Relaxed structures from a DFT study of Au on Rh's site at the coherent twin boundary on (111) in Rh (Fm-3m)

They can include metastable forms and reference structures, such as a clean host or a free molecule. Learned potentials proposed many of the starting structures, and made any amorphous part.

A guest at one site (AuRh191), relaxed in r2SCAN:
192
Lattice="8.0634 -4.6554 0 0 9.3109 0 0 0 35.1183" pbc="T T T"
Rh 5.376 -3.104 2.184
Rh 1.343 -0.776 2.182
Rh 4.033 -0.776 2.182
Rh 6.721 -0.777 2.189
Rh -0.001 1.551 2.182
Rh 2.688 1.552 2.184
Rh 5.376 1.551 2.182
Rh 1.344 3.881 2.182
Rh 4.032 3.881 2.182
Rh 6.718 3.879 2.189
Rh 0 6.207 2.184
Rh 2.688 6.209 2.189
Rh 6.721 -3.878 4.38
Rh 5.373 -1.552 4.38
Rh 8.06 -1.55 4.377
Rh 1.343 0.775 4.377
Rh 4.033 0.775 4.377
Rh 6.719 0.778 4.38
Rh 2.688 3.105 4.377
Rh 5.379 3.106 4.377
Rh 1.343 5.429 4.38
Rh 4.033 5.429 4.38
Rh 0.002 7.759 4.38
Rh 2.688 7.755 4.377
Rh 2.688 -0.025 6.535
Rh 1.322 2.34 6.535
Rh 4.053 2.34 6.535
Rh 6.716 -2.326 6.568
Rh 0.005 0.003 6.573
Rh 5.371 0.003 6.573
Rh 8.06 0.002 6.568
Rh 6.723 2.33 6.568
Rh 2.688 4.65 6.573
Rh 5.379 4.657 6.568
Rh 1.344 6.979 6.568
Rh 4.032 6.979 6.568
Rh 5.376 -3.104 8.777
Rh 8.024 -3.106 8.777
Rh 4.054 -0.809 8.777
Rh 6.72 -0.776 8.777
Rh 5.415 1.549 8.777
Au 2.688 1.552 8.777
Rh 1.327 3.915 8.777
Rh 4.049 3.915 8.777
Rh 6.719 3.879 8.777
Rh 0 6.207 8.777
Rh 2.688 6.208 8.777
Rh 1.322 8.502 8.777
Rh 6.716 -2.326 10.987
Rh 0.005 0.003 10.982
Rh 2.688 -0.025 11.02
Rh 5.371 0.003 10.982
Rh 8.06 0.002 10.987
Rh 1.322 2.34 11.02
Rh 4.053 2.34 11.02
Rh 6.723 2.33 10.987
Rh 2.688 4.65 10.982
Rh 5.379 4.657 10.987
Rh 1.344 6.979 10.987
Rh 4.032 6.979 10.987
Rh 6.721 -3.878 13.174
Rh 5.373 -1.552 13.174
Rh 8.06 -1.55 13.178
Rh 1.343 0.775 13.178
Rh 4.033 0.775 13.178
Rh 6.719 0.778 13.174
Rh 2.688 3.105 13.178
Rh 5.379 3.106 13.178
Rh 1.343 5.429 13.174
Rh 4.033 5.429 13.174
Rh 0.002 7.759 13.174
Rh 2.688 7.755 13.178
Rh 5.376 -3.104 15.371
Rh 1.343 -0.776 15.372
Rh 4.033 -0.776 15.372
Rh 6.721 -0.777 15.366
Rh -0.001 1.551 15.372
Rh 2.688 1.552 15.37
Rh 5.376 1.551 15.372
Rh 1.344 3.881 15.372
Rh 4.032 3.881 15.372
Rh 6.718 3.879 15.366
Rh 0 6.207 15.371
Rh 2.688 6.209 15.366
Rh 4.031 -2.328 17.564
Rh 6.719 -2.327 17.564
Rh 0.001 0 17.565
Rh 2.688 0 17.564
Rh 5.375 0 17.565
Rh 1.344 2.328 17.564
Rh 4.032 2.328 17.564
Rh 6.72 2.328 17.564
Rh -0.001 4.655 17.564
Rh 2.688 4.655 17.565
Rh 5.376 4.655 17.564
Rh 1.344 6.983 17.564
Rh 6.719 -3.879 19.757
Rh 2.688 -1.552 19.758
Rh 5.376 -1.552 19.757
Rh 1.344 0.776 19.759
Rh 4.031 0.776 19.759
Rh 6.72 0.776 19.757
Rh 0 3.104 19.758
Rh 2.688 3.103 19.759
Rh 5.376 3.104 19.758
Rh 1.344 5.431 19.757
Rh 4.032 5.431 19.757
Rh 0 7.759 19.757
Rh 5.376 -3.104 21.953
Rh 1.344 -0.776 21.953
Rh 4.032 -0.776 21.953
Rh 6.719 -0.776 21.952
Rh 0 1.552 21.953
Rh 2.688 1.552 21.952
Rh 5.376 1.552 21.953
Rh 1.344 3.88 21.953
Rh 4.032 3.88 21.953
Rh 6.72 3.88 21.952
Rh 0 6.207 21.953
Rh 2.688 6.207 21.952
Rh 4.032 -2.328 24.138
Rh 6.72 -2.328 24.138
Rh 0 0 24.139
Rh 2.688 0 24.138
Rh 5.376 0 24.139
Rh 1.344 2.328 24.138
Rh 4.031 2.328 24.138
Rh 6.72 2.328 24.138
Rh 0 4.655 24.138
Rh 2.688 4.656 24.139
Rh 5.376 4.655 24.138
Rh 1.344 6.983 24.138
Rh 6.72 -3.879 26.336
Rh 2.688 -1.552 26.336
Rh 5.375 -1.552 26.336
Rh 1.344 0.776 26.336
Rh 4.032 0.776 26.336
Rh 6.719 0.776 26.336
Rh 0 3.104 26.336
Rh 2.688 3.104 26.336
Rh 5.376 3.104 26.336
Rh 1.344 5.431 26.336
Rh 4.032 5.431 26.336
Rh 0 7.759 26.336
Rh 4.032 -2.328 28.535
Rh 6.72 -2.328 28.535
Rh 0 0 28.534
Rh 2.688 0 28.535
Rh 5.376 0 28.534
Rh 1.344 2.328 28.535
Rh 4.031 2.328 28.535
Rh 6.72 2.328 28.535
Rh 0 4.655 28.535
Rh 2.688 4.656 28.534
Rh 5.376 4.655 28.535
Rh 1.344 6.983 28.535
Rh 5.376 -3.104 30.72
Rh 1.344 -0.776 30.72
Rh 4.032 -0.776 30.72
Rh 6.719 -0.776 30.721
Rh 0 1.552 30.72
Rh 2.688 1.552 30.721
Rh 5.376 1.552 30.72
Rh 1.344 3.88 30.72
Rh 4.032 3.88 30.72
Rh 6.72 3.88 30.721
Rh 0 6.207 30.72
Rh 2.688 6.207 30.721
Rh 6.719 -3.879 32.915
Rh 2.688 -1.552 32.915
Rh 5.376 -1.552 32.915
Rh 1.344 0.776 32.914
Rh 4.031 0.776 32.914
Rh 6.72 0.776 32.915
Rh 0 3.104 32.915
Rh 2.688 3.103 32.914
Rh 5.376 3.104 32.915
Rh 1.344 5.431 32.915
Rh 4.032 5.431 32.915
Rh 0 7.759 32.915
Rh 4.031 -2.328 35.109
Rh 6.719 -2.327 35.109
Rh 0.001 0 35.108
Rh 2.688 0 35.109
Rh 5.375 0 35.108
Rh 1.344 2.328 35.109
Rh 4.032 2.328 35.109
Rh 6.72 2.328 35.109
Rh -0.001 4.655 35.109
Rh 2.688 4.655 35.108
Rh 5.376 4.655 35.109
Rh 1.344 6.983 35.109

A guest at one site (AuRh191), relaxed in r2SCAN:
192
Lattice="8.0634 -4.6554 0 0 9.3109 0 0 0 35.1183" pbc="T T T"
Rh 5.374 -3.103 2.183
Rh 1.345 -0.777 2.179
Rh 4.031 -0.774 2.186
Rh 6.719 -0.777 2.186
Rh 0 1.553 2.179
Rh 2.69 1.553 2.183
Rh 5.377 1.552 2.186
Rh 1.345 3.878 2.186
Rh 4.032 3.881 2.186
Rh 6.718 3.879 2.179
Rh 0 6.205 2.183
Rh 2.686 6.207 2.186
Rh 6.696 -3.866 4.345
Rh 1.367 0.789 4.345
Rh 0 7.732 4.345
Rh 2.682 -1.549 4.387
Rh 5.37 -1.55 4.381
Rh 4.036 0.78 4.381
Rh 6.721 0.77 4.381
Rh 0 3.097 4.387
Rh 2.693 3.106 4.381
Rh 5.381 3.107 4.387
Rh 1.343 5.426 4.381
Rh 4.027 5.435 4.381
Rh 4.031 -2.328 6.578
Rh 6.7 -2.294 6.577
Au 0 0 6.57
Rh 2.726 0 6.577
Rh 5.376 0 6.575
Rh 4.032 2.328 6.578
Rh 6.7 2.294 6.577
Rh 1.363 2.361 6.577
Rh 0 4.655 6.578
Rh 2.688 4.655 6.575
Rh 5.337 4.656 6.577
Rh 1.363 6.95 6.577
Rh 5.378 -3.105 8.78
Rh 1.359 -0.785 8.819
Rh 4.034 -0.778 8.785
Rh 6.72 -0.773 8.785
Rh 0 1.569 8.819
Rh 2.685 1.55 8.78
Rh 5.373 1.551 8.785
Rh 1.343 3.883 8.785
Rh 4.029 3.877 8.785
Rh 6.705 3.871 8.819
Rh 0 6.21 8.78
Rh 2.691 6.206 8.785
Rh 4.033 -2.328 10.986
Rh 6.718 -2.325 10.989
Rh 0 0 10.986
Rh 2.691 0 10.989
Rh 5.376 0 10.986
Rh 1.346 2.33 10.989
Rh 4.03 2.327 10.986
Rh 6.718 2.325 10.989
Rh 0 4.657 10.986
Rh 2.688 4.655 10.986
Rh 5.373 4.656 10.989
Rh 1.345 6.98 10.989
Rh 6.719 -3.879 13.174
Rh 2.689 -1.553 13.175
Rh 5.376 -1.552 13.172
Rh 1.344 0.776 13.174
Rh 4.032 0.775 13.172
Rh 6.719 0.776 13.172
Rh 0 3.105 13.175
Rh 2.687 3.104 13.172
Rh 5.374 3.103 13.175
Rh 1.344 5.432 13.172
Rh 4.032 5.431 13.172
Rh 0 7.759 13.174
Rh 5.375 -3.103 15.368
Rh 1.344 -0.776 15.368
Rh 4.031 -0.776 15.369
Rh 6.719 -0.776 15.369
Rh 0 1.552 15.368
Rh 2.688 1.552 15.368
Rh 5.376 1.552 15.369
Rh 1.344 3.879 15.369
Rh 4.032 3.88 15.369
Rh 6.72 3.88 15.368
Rh 0 6.207 15.368
Rh 2.687 6.207 15.369
Rh 4.032 -2.328 17.562
Rh 6.72 -2.328 17.562
Rh 0 0 17.562
Rh 2.688 0 17.562
Rh 5.376 0 17.561
Rh 1.344 2.328 17.562
Rh 4.032 2.328 17.562
Rh 6.72 2.328 17.562
Rh 0 4.655 17.562
Rh 2.688 4.655 17.561
Rh 5.376 4.655 17.562
Rh 1.344 6.983 17.562
Rh 6.719 -3.879 19.756
Rh 2.688 -1.552 19.756
Rh 5.376 -1.552 19.756
Rh 1.344 0.776 19.756
Rh 4.032 0.776 19.756
Rh 6.719 0.776 19.756
Rh 0 3.103 19.756
Rh 2.688 3.104 19.756
Rh 5.376 3.104 19.756
Rh 1.344 5.431 19.756
Rh 4.032 5.431 19.756
Rh 0 7.759 19.756
Rh 5.376 -3.104 21.951
Rh 1.344 -0.776 21.951
Rh 4.032 -0.776 21.951
Rh 6.72 -0.776 21.951
Rh 0 1.552 21.951
Rh 2.688 1.552 21.951
Rh 5.376 1.552 21.951
Rh 1.344 3.88 21.951
Rh 4.032 3.88 21.951
Rh 6.719 3.879 21.951
Rh 0 6.207 21.951
Rh 2.688 6.207 21.951
Rh 4.032 -2.328 24.137
Rh 6.72 -2.328 24.136
Rh 0 0 24.136
Rh 2.688 0 24.136
Rh 5.376 0 24.136
Rh 1.344 2.328 24.136
Rh 4.032 2.328 24.137
Rh 6.72 2.328 24.136
Rh 0 4.655 24.137
Rh 2.688 4.655 24.136
Rh 5.376 4.655 24.136
Rh 1.344 6.983 24.136
Rh 6.719 -3.879 26.335
Rh 2.688 -1.552 26.335
Rh 5.376 -1.552 26.335
Rh 1.344 0.776 26.335
Rh 4.032 0.776 26.335
Rh 6.72 0.776 26.335
Rh 0 3.104 26.335
Rh 2.688 3.104 26.335
Rh 5.376 3.104 26.335
Rh 1.344 5.431 26.335
Rh 4.032 5.431 26.335
Rh 0 7.759 26.335
Rh 4.032 -2.328 28.534
Rh 6.719 -2.328 28.533
Rh 0 0 28.534
Rh 2.688 0 28.533
Rh 5.376 0 28.533
Rh 1.344 2.328 28.533
Rh 4.032 2.328 28.534
Rh 6.719 2.327 28.533
Rh 0 4.655 28.534
Rh 2.688 4.655 28.533
Rh 5.375 4.656 28.533
Rh 1.344 6.983 28.533
Rh 5.375 -3.103 30.72
Rh 1.344 -0.776 30.718
Rh 4.032 -0.776 30.719
Rh 6.719 -0.776 30.719
Rh 0 1.552 30.718
Rh 2.688 1.552 30.72
Rh 5.376 1.552 30.719
Rh 1.344 3.879 30.719
Rh 4.032 3.88 30.719
Rh 6.72 3.88 30.718
Rh 0 6.207 30.72
Rh 2.688 6.207 30.719
Rh 6.72 -3.88 32.914
Rh 2.687 -1.551 32.913
Rh 5.375 -1.552 32.915
Rh 1.344 0.776 32.914
Rh 4.032 0.776 32.915
Rh 6.72 0.775 32.915
Rh 0 3.103 32.913
Rh 2.688 3.104 32.915
Rh 5.376 3.104 32.913
Rh 1.344 5.431 32.915
Rh 4.031 5.432 32.915
Rh 0 7.759 32.914
Rh 4.033 -2.329 35.113
Rh 6.719 -2.326 35.106
Rh 0 0 35.106
Rh 2.689 -0.001 35.106
Rh 5.376 0 35.108
Rh 1.344 2.329 35.106
Rh 4.03 2.327 35.113
Rh 6.718 2.327 35.106
Rh 0 4.657 35.113
Rh 2.688 4.655 35.108
Rh 5.374 4.655 35.106
Rh 1.345 6.982 35.106

A guest at one site (AuRh191), relaxed in r2SCAN:
192
Lattice="8.0634 -4.6554 0 0 9.3109 0 0 0 35.1183" pbc="T T T"
Rh 5.372 -3.1 2.186
Rh 8.042 -3.091 2.151
Rh 4.027 -0.773 2.191
Rh 6.715 -0.774 2.186
Rh 2.71 1.564 2.151
Rh 5.379 1.555 2.186
Rh 1.344 3.874 2.191
Rh 4.037 3.881 2.186
Rh 6.724 3.882 2.191
Rh 0.001 6.202 2.186
Rh 2.687 6.202 2.186
Rh 1.344 8.51 2.151
Rh 5.375 -1.552 4.39
Rh 8.044 -1.518 4.39
Au 1.344 0.776 4.386
Rh 4.071 0.776 4.39
Rh 6.72 0.776 4.39
Rh 2.707 3.137 4.39
Rh 5.376 3.104 4.39
Rh 8.044 3.07 4.39
Rh 1.344 5.431 4.39
Rh 4.032 5.431 4.39
Rh 6.681 5.431 4.39
Rh 2.707 7.725 4.39
Rh 4.037 -2.329 6.584
Rh 6.724 -2.33 6.579
Rh 2.709 -0.012 6.619
Rh 5.38 -0.004 6.584
Rh 4.028 2.325 6.579
Rh 6.714 2.326 6.584
Rh 1.344 2.352 6.619
Rh 8.042 4.643 6.619
Rh 0.001 4.661 6.584
Rh 2.687 4.661 6.584
Rh 5.372 4.652 6.584
Rh 1.344 6.988 6.579
Rh 8.061 -3.102 8.793
Rh 4.032 -0.776 8.788
Rh 6.721 -0.776 8.784
Rh 2.69 1.553 8.793
Rh 5.375 1.55 8.784
Rh 8.062 1.553 8.784
Rh 1.344 3.88 8.788
Rh 4.03 3.88 8.784
Rh 6.719 3.879 8.788
Rh 2.689 6.209 8.784
Rh 5.376 6.205 8.784
Rh 1.344 8.532 8.793
Rh 4.033 -2.328 10.983
Rh 6.719 -2.327 10.985
Rh 0 0 10.989
Rh 2.688 0 10.989
Rh 5.376 -0.001 10.983
Rh 1.344 2.328 10.989
Rh 4.033 2.328 10.985
Rh 6.719 2.328 10.983
Rh 0 4.656 10.983
Rh 2.687 4.656 10.983
Rh 5.375 4.655 10.983
Rh 1.344 6.982 10.985
Rh 6.719 -3.88 13.172
Rh 2.688 -1.553 13.172
Rh 5.376 -1.552 13.17
Rh 1.344 0.776 13.172
Rh 4.033 0.776 13.172
Rh 6.72 0.776 13.172
Rh 0 3.104 13.172
Rh 2.688 3.104 13.172
Rh 5.376 3.104 13.17
Rh 1.344 5.431 13.17
Rh 4.032 5.431 13.172
Rh 0 7.758 13.172
Rh 5.376 -3.103 15.366
Rh 1.344 -0.776 15.366
Rh 4.032 -0.776 15.366
Rh 6.719 -0.776 15.366
Rh 0 1.552 15.366
Rh 2.688 1.552 15.366
Rh 5.376 1.552 15.366
Rh 1.344 3.88 15.366
Rh 4.032 3.879 15.366
Rh 6.72 3.88 15.366
Rh 0 6.207 15.366
Rh 2.688 6.207 15.366
Rh 4.032 -2.328 17.56
Rh 6.719 -2.328 17.56
Rh 0 0 17.56
Rh 2.688 0 17.56
Rh 5.376 0 17.56
Rh 1.344 2.328 17.56
Rh 4.032 2.328 17.56
Rh 6.72 2.328 17.56
Rh 0 4.655 17.56
Rh 2.688 4.655 17.56
Rh 5.376 4.655 17.56
Rh 1.344 6.983 17.56
Rh 6.72 -3.88 19.754
Rh 2.688 -1.552 19.754
Rh 5.375 -1.552 19.754
Rh 1.344 0.776 19.754
Rh 4.032 0.776 19.754
Rh 6.72 0.776 19.754
Rh 0 3.104 19.754
Rh 2.688 3.104 19.754
Rh 5.376 3.104 19.754
Rh 1.344 5.431 19.754
Rh 4.032 5.431 19.754
Rh 0 7.759 19.754
Rh 5.376 -3.104 21.949
Rh 1.344 -0.776 21.949
Rh 4.032 -0.776 21.949
Rh 6.72 -0.776 21.949
Rh 0 1.552 21.949
Rh 2.688 1.552 21.949
Rh 5.376 1.552 21.949
Rh 1.344 3.88 21.949
Rh 4.032 3.879 21.949
Rh 6.719 3.879 21.949
Rh 0 6.207 21.949
Rh 2.688 6.207 21.949
Rh 4.032 -2.328 24.135
Rh 6.719 -2.328 24.135
Rh 0 0 24.135
Rh 2.688 0 24.135
Rh 5.376 0 24.135
Rh 1.344 2.328 24.135
Rh 4.032 2.328 24.135
Rh 6.719 2.328 24.135
Rh 0 4.655 24.135
Rh 2.688 4.655 24.135
Rh 5.376 4.655 24.135
Rh 1.344 6.983 24.135
Rh 6.719 -3.88 26.333
Rh 2.688 -1.552 26.333
Rh 5.375 -1.552 26.334
Rh 1.344 0.776 26.334
Rh 4.032 0.776 26.333
Rh 6.72 0.776 26.333
Rh 0 3.104 26.333
Rh 2.688 3.104 26.333
Rh 5.376 3.104 26.334
Rh 1.344 5.431 26.334
Rh 4.032 5.431 26.333
Rh 0 7.759 26.333
Rh 4.032 -2.328 28.532
Rh 6.719 -2.328 28.532
Rh 0 0 28.531
Rh 2.688 0 28.531
Rh 5.376 0 28.532
Rh 1.344 2.327 28.531
Rh 4.032 2.328 28.532
Rh 6.72 2.328 28.532
Rh 0 4.655 28.532
Rh 2.688 4.655 28.532
Rh 5.376 4.656 28.532
Rh 1.344 6.983 28.532
Rh 5.375 -3.103 30.718
Rh 1.344 -0.776 30.717
Rh 4.031 -0.775 30.717
Rh 6.719 -0.776 30.718
Rh 0 1.552 30.717
Rh 2.688 1.552 30.717
Rh 5.376 1.552 30.718
Rh 1.344 3.879 30.717
Rh 4.032 3.88 30.718
Rh 6.72 3.88 30.717
Rh 0 6.207 30.718
Rh 2.688 6.207 30.718
Rh 2.689 -1.552 32.911
Rh 5.377 -1.553 32.917
Rh 1.344 0.776 32.911
Rh 4.033 0.775 32.911
Rh 6.72 0.776 32.913
Rh 0 3.105 32.911
Rh 2.688 3.105 32.911
Rh 5.374 3.103 32.917
Rh 8.062 3.103 32.911
Rh 1.344 5.433 32.917
Rh 4.032 5.431 32.913
Rh 6.718 5.431 32.911
Rh 6.718 -2.327 35.106
Rh 2.689 -0.001 35.103
Rh 5.375 0.002 35.109
Rh 8.062 -0.001 35.109
Rh 1.344 2.329 35.103
Rh 4.033 2.329 35.106
Rh 6.721 2.327 35.109
Rh 2.689 4.654 35.109
Rh 5.376 4.657 35.109
Rh 8.062 4.655 35.103
Rh 1.344 6.981 35.106
Rh 4.03 6.983 35.109

A guest at one site (AuRh191), relaxed in r2SCAN:
192
Lattice="8.0634 -4.6554 0 0 9.3109 0 0 0 35.1183" pbc="T T T"
Rh 5.376 -3.104 2.193
Rh 8.024 -3.104 2.193
Rh 4.052 -0.81 2.193
Rh 6.72 -0.776 2.193
Au 2.688 1.552 2.194
Rh 5.415 1.552 2.193
Rh 1.324 3.914 2.193
Rh 4.051 3.914 2.193
Rh 6.719 3.879 2.193
Rh 0 6.207 2.193
Rh 2.688 6.207 2.193
Rh 1.324 8.501 2.193
Rh 5.381 -1.553 4.397
Rh 2.688 -1.546 4.392
Rh 1.322 0.763 4.432
Rh 4.053 0.763 4.432
Rh 6.723 0.772 4.397
Rh 0.005 3.101 4.392
Rh 2.688 3.129 4.432
Rh 5.37 3.101 4.392
Rh 8.058 3.102 4.397
Rh 1.345 5.436 4.397
Rh 4.031 5.436 4.397
Rh 6.716 5.428 4.397
Rh 4.033 -2.326 6.584
Rh 6.72 -2.33 6.584
Rh 2.688 -0.001 6.59
Rh 5.379 -0.002 6.588
Rh 1.343 2.328 6.59
Rh 4.033 2.328 6.59
Rh 6.719 2.326 6.584
Rh 0.002 4.656 6.584
Rh 2.688 4.659 6.588
Rh 5.374 4.656 6.584
Rh 8.06 4.654 6.588
Rh 1.343 6.985 6.584
Rh 5.376 -3.104 8.786
Rh 1.343 -0.776 8.787
Rh 4.032 -0.776 8.787
Rh 6.719 -0.776 8.78
Rh -0.001 1.552 8.787
Rh 2.688 1.552 8.785
Rh 5.376 1.552 8.787
Rh 1.344 3.88 8.787
Rh 4.032 3.88 8.787
Rh 6.72 3.88 8.78
Rh 0 6.207 8.786
Rh 2.688 6.207 8.78
Rh 4.032 -2.329 10.984
Rh 6.719 -2.327 10.984
Rh 0 0 10.984
Rh 2.688 0 10.984
Rh 5.376 0 10.984
Rh 1.344 2.328 10.984
Rh 4.032 2.328 10.984
Rh 6.72 2.328 10.984
Rh -0.001 4.656 10.984
Rh 2.688 4.655 10.984
Rh 5.376 4.656 10.984
Rh 1.344 6.982 10.984
Rh 6.719 -3.88 13.17
Rh 2.688 -1.552 13.169
Rh 5.376 -1.552 13.17
Rh 1.344 0.776 13.17
Rh 4.032 0.776 13.17
Rh 6.72 0.776 13.17
Rh 0 3.104 13.169
Rh 2.688 3.104 13.17
Rh 5.376 3.104 13.169
Rh 1.344 5.431 13.17
Rh 4.032 5.431 13.17
Rh 0 7.759 13.17
Rh 5.376 -3.104 15.365
Rh 1.344 -0.776 15.365
Rh 4.032 -0.776 15.365
Rh 6.719 -0.776 15.364
Rh 0 1.552 15.365
Rh 2.688 1.552 15.364
Rh 5.376 1.552 15.365
Rh 1.344 3.879 15.365
Rh 4.032 3.879 15.365
Rh 6.72 3.88 15.364
Rh 0 6.207 15.365
Rh 2.688 6.207 15.364
Rh 4.032 -2.328 17.558
Rh 6.72 -2.328 17.558
Rh 0 0 17.558
Rh 2.688 0 17.558
Rh 5.376 0 17.558
Rh 1.344 2.328 17.558
Rh 4.032 2.328 17.558
Rh 6.72 2.328 17.558
Rh 0 4.655 17.558
Rh 2.688 4.655 17.558
Rh 5.376 4.655 17.558
Rh 1.344 6.983 17.558
Rh 6.72 -3.88 19.752
Rh 2.688 -1.552 19.752
Rh 5.376 -1.552 19.752
Rh 1.344 0.776 19.752
Rh 4.032 0.776 19.752
Rh 6.72 0.776 19.752
Rh 0 3.104 19.752
Rh 2.688 3.104 19.752
Rh 5.376 3.104 19.752
Rh 1.344 5.431 19.752
Rh 4.032 5.431 19.752
Rh 0 7.759 19.752
Rh 5.376 -3.104 21.947
Rh 1.344 -0.776 21.947
Rh 4.032 -0.776 21.947
Rh 6.72 -0.776 21.947
Rh 0 1.552 21.947
Rh 2.688 1.552 21.947
Rh 5.376 1.552 21.947
Rh 1.344 3.88 21.947
Rh 4.032 3.88 21.947
Rh 6.72 3.88 21.947
Rh 0 6.207 21.947
Rh 2.688 6.207 21.947
Rh 4.032 -2.328 24.133
Rh 6.719 -2.328 24.133
Rh 0 0 24.133
Rh 2.688 0 24.133
Rh 5.376 0 24.133
Rh 1.344 2.328 24.133
Rh 4.032 2.328 24.133
Rh 6.72 2.328 24.133
Rh 0 4.655 24.133
Rh 2.688 4.655 24.133
Rh 5.376 4.655 24.133
Rh 1.344 6.983 24.133
Rh 6.719 -3.879 26.332
Rh 2.688 -1.552 26.332
Rh 5.375 -1.552 26.332
Rh 1.344 0.776 26.33
Rh 4.032 0.776 26.33
Rh 6.72 0.776 26.332
Rh 0 3.104 26.332
Rh 2.688 3.104 26.33
Rh 5.376 3.104 26.332
Rh 1.343 5.431 26.332
Rh 4.032 5.431 26.332
Rh 0 7.759 26.332
Rh 4.031 -2.328 28.531
Rh 6.719 -2.327 28.531
Rh 0 0 28.529
Rh 2.688 0 28.53
Rh 5.375 0 28.529
Rh 1.344 2.328 28.53
Rh 4.032 2.328 28.53
Rh 6.72 2.328 28.531
Rh -0.001 4.655 28.531
Rh 2.688 4.655 28.529
Rh 5.376 4.655 28.531
Rh 1.344 6.982 28.531
Rh 5.376 -3.104 30.717
Rh 8.062 -3.104 30.714
Rh 4.033 -0.776 30.714
Rh 6.721 -0.777 30.721
Rh 2.688 1.552 30.715
Rh 5.377 1.551 30.714
Rh 1.344 3.881 30.714
Rh 4.032 3.881 30.714
Rh 6.718 3.879 30.721
Rh 0 6.207 30.717
Rh 2.688 6.209 30.721
Rh 1.343 8.534 30.714
Rh 6.72 -3.878 32.913
Rh 5.374 -1.552 32.913
Rh 8.062 -1.551 32.91
Rh 1.343 0.775 32.907
Rh 4.033 0.775 32.907
Rh 6.719 0.778 32.913
Rh 2.688 3.105 32.907
Rh 5.377 3.105 32.91
Rh 1.343 5.43 32.913
Rh 4.033 5.43 32.913
Rh 0.002 7.759 32.913
Rh 2.688 7.757 32.91
Rh 6.716 -2.324 35.108
Rh 0.005 0.003 35.114
Rh 2.688 -0.025 35.074
Rh 5.371 0.003 35.114
Rh 8.059 0.002 35.108
Rh 1.323 2.34 35.074
Rh 4.053 2.34 35.074
Rh 6.723 2.331 35.108
Rh 2.688 4.65 35.114
Rh 5.381 4.657 35.108
Rh 1.345 6.978 35.108
Rh 4.031 6.978 35.108
